Relaxed structures from a DFT study of these cases:
- the sublimation Zn2(S2CNEt2)2(Et)2(s) → Zn2(S2CNEt2)2(Et)2(g); molecular crystal, 2 formula units per primitive cell
- the sublimation 1/2 Zn2(S2CNEt2)2(Et)2(s) → ZnC7H15NS2(g); molecular crystal, 2 formula units per primitive cell
- gaseous Zn2(S2CNEt2)2(Et)2 in the saturated vapor over solid Zn2(S2CNEt2)2(Et)2; molecular crystal, 2 formula units per primitive cell
- gaseous ZnC7H15NS2 in the saturated vapor over solid Zn2(S2CNEt2)2(Et)2; molecular crystal, 2 formula units per primitive cell
- gaseous ZnC7H15NS2, the monomer of Zn2(S2CNEt2)2(Et)2; 2 formula units per primitive cell

They can include metastable forms, forms that only their symmetry keeps from distorting, and reference structures, such as a clean host or a free molecule. Many lattices were held, and may come from another functional.

The crystal (ZnC7H15NS2), relaxed in rev-vdW-DF2 with the lattice free:
{"group": "P2_1/c", "cell": {"a": 7.477, "b": 9.67, "c": 14.46, "beta": 93.88}, "sites": [["C", "4e", 0.0966, 0.1755, 0.1866], ["C", "4e", 0.0972, 0.6706, 0.5713], ["C", "4e", 0.134, 0.6752, 0.0878], ["C", "4e", 0.1494, 0.1725, 0.686], ["C", "4e", 0.4067, 0.1537, 0.8045], ["C", "4e", 0.4121, 0.0088, 0.8462], ["C", "4e", 0.4569, 0.1399, 0.6388], ["H", "4e", 0.0058, 0.6267, 0.6208], ["H", "4e", 0.007, 0.6162, 0.0802], ["H", "4e", 0.0347, 0.651, 0.5013], ["H", "4e", 0.0497, 0.6671, 0.3263], ["H", "4e", 0.0824, 0.1143, 0.7394], ["H", "4e", 0.1111, 0.1248, 0.6186], ["H", "4e", 0.1348, 0.1264, 0.2538], ["H", "4e", 0.1613, 0.1188, 0.132], ["H", "4e", 0.1897, 0.6575, 0.1597], ["H", "4e", 0.2213, 0.6086, 0.5781], ["H", "4e", 0.279, 0.5401, 0.3401], ["H", "4e", 0.3141, 0.2205, 0.8404], ["H", "4e", 0.4556, 0.0145, 0.9205], ["H", "4e", 0.4598, 0.7022, 0.6889], ["H", "4e", 0.4932, 0.0575, 0.1885], ["N", "4e", 0.3436, 0.1537, 0.7057], ["S", "4e", 0.3193, 0.6069, 0.8367], ["S", "4e", 0.381, 0.1561, 0.5219], ["Zn", "4e", 0.3001, 0.5955, 0.0014]]}

A free molecule (14 C, 30 H, 2 N, 4 S and 2 Zn atoms), relaxed in rev-vdW-DF2:
52
pbc="F F F"
H -4.485 -2.266 3.314
H -4.765 -1.302 1.84
H -3.254 -1.096 2.766
H -4.097 -3.61 -2.488
H -3.726 -4.527 -1.007
H -2.402 -3.808 -1.968
H 4.485 2.266 -3.314
H 4.765 1.302 -1.84
H 3.254 1.096 -2.766
H 4.097 3.61 2.488
H 3.726 4.527 1.007
H 2.402 3.808 1.968
H 4.228 -2.191 -1.865
H 2.706 -1.369 -2.272
H 2.669 -2.992 -1.578
H -4.228 2.191 1.865
H -2.706 1.369 2.272
H -2.669 2.992 1.578
H -4.063 -3.683 1.282
H -2.558 -3.442 2.201
H -3.22 -1.503 -1.424
H -4.565 -2.179 -0.479
H 4.063 3.683 -1.282
H 2.558 3.442 -2.201
H 3.22 1.503 1.424
H 4.565 2.179 0.479
H 3.689 -0.472 -0.081
H 3.611 -2.094 0.61
H -3.689 0.472 0.081
H -3.611 2.094 -0.61
S -0.456 -2.029 1.817
S 0.456 2.029 -1.817
C -1.419 -1.969 0.399
C 1.419 1.969 -0.399
N -2.691 -2.396 0.394
N 2.691 2.396 -0.394
S -0.699 -1.323 -1.055
S 0.699 1.323 1.055
C -3.999 -1.83 2.428
C -3.432 -3.657 -1.613
C 3.999 1.83 -2.428
C 3.432 3.657 1.613
C 3.189 -2.022 -1.527
C -3.189 2.022 1.527
C -3.328 -2.93 1.607
C -3.53 -2.361 -0.813
C 3.328 2.93 -1.607
C 3.53 2.361 0.813
C 3.126 -1.421 -0.116
C -3.126 1.421 0.116
Zn 1.273 -1.072 0.474
Zn -1.273 1.072 -0.474

A free molecule (14 C, 30 H, 2 N, 4 S and 2 Zn atoms), relaxed in rev-vdW-DF2:
52
pbc="F F F"
H 4.184 -3.259 -1.369
H 2.643 -3.054 -2.246
H 3.432 -4.652 -2.184
H 3.692 -3.067 3.539
H 2.936 -4.417 2.658
H 1.932 -3.06 3.245
H -4.56 2.876 0.792
H -3.177 2.725 1.907
H -4.107 4.246 1.838
H -3.269 3.158 -3.951
H -2.743 4.48 -2.88
H -1.585 3.21 -3.368
H -4.351 -0.173 2.551
H -2.67 0.408 2.556
H -3.003 -1.323 2.667
H 3.491 -0.878 -1.173
H 3.192 0.42 -2.333
H 4.815 0.207 -1.644
H 3.014 -4.787 0.283
H 1.488 -4.574 -0.609
H 3.09 -1.486 1.675
H 4.122 -2.805 1.081
H -3.288 4.664 -0.496
H -1.917 4.478 0.624
H -2.895 1.489 -2.103
H -4.083 2.718 -1.619
H -3.657 0.424 0.186
H -3.935 -1.315 0.302
H 3.922 0.853 0.656
H 3.627 2.149 -0.504
S -0.112 -2.588 -0.926
S -0.191 2.624 1.018
C 0.995 -2.223 0.331
C -1.083 2.255 -0.398
N 2.135 -2.916 0.484
N -2.231 2.885 -0.693
S 0.581 -0.94 1.444
S -0.463 1.014 -1.461
C 3.223 -3.737 -1.61
C 2.907 -3.328 2.814
C -3.709 3.414 1.238
C -2.63 3.406 -3.091
C -3.332 -0.39 2.181
C 3.735 0.17 -1.407
C 2.44 -4.089 -0.348
C 3.133 -2.571 1.508
C -2.767 3.953 0.165
C -3.026 2.557 -1.885
C -3.277 -0.502 0.652
C 3.355 1.109 -0.256
Zn -1.45 -0.831 -0.02
Zn 1.43 1.073 0.178

A free molecule (7 C, 15 H, 1 N, 2 S and 1 Zn atoms), relaxed in rev-vdW-DF2:
26
pbc="F F F"
H 4.082 -1.494 -1.41
H 2.939 -2.597 -0.606
H 3.259 -0.981 0.086
H -1.548 -3.055 -2.569
H -0.432 -1.899 -3.336
H -1.727 -1.308 -2.256
H -3.059 3.763 3.919
H -2.565 2.059 3.868
H -3.444 2.764 2.504
H 1.89 -1.482 -2.637
H 2.211 0.111 -1.915
H -0.651 -2.445 -0.298
H 0.646 -3.063 -1.347
H -0.579 3.594 3.378
H -1.455 4.299 2.021
S 1.225 1.399 0.053
S -1.253 -0.134 0.608
C 0.273 -0.026 -0.195
N 0.712 -1.016 -0.988
Zn -0.592 2.008 1.418
C 3.136 -1.542 -0.851
C -0.998 -2.114 -2.417
C -2.667 2.97 3.257
C 2.005 -0.943 -1.683
C -0.073 -2.239 -1.21
C -1.337 3.372 2.608

A free molecule (7 C, 15 H, 1 N, 2 S and 1 Zn atoms), relaxed in rev-vdW-DF2:
26
pbc="F F F"
H -2.913 1.776 -2.572
H -1.899 2.91 -1.647
H -2.6 1.477 -0.842
H 2.974 2.637 -2.279
H 1.966 1.457 -3.153
H 2.833 0.966 -1.67
H -0.785 -4.479 4.277
H -0.856 -4.346 2.509
H -1.78 -3.223 3.517
H -0.492 1.363 -3.097
H -1.199 -0.041 -2.263
H 1.425 2.526 -0.299
H 0.552 3.046 -1.758
H 1.323 -3.355 3.407
H 0.405 -2.237 4.412
S 1.462 0.378 1.077
S -0.956 -1.022 0.082
C 0.2 0.248 -0.102
N 0.126 1.111 -1.127
Zn 0.371 -1.493 2.002
C -2.157 1.848 -1.777
C 2.286 1.788 -2.153
C -0.821 -3.759 3.44
C -0.93 1.018 -2.146
C 1.093 2.205 -1.296
C 0.373 -2.797 3.462
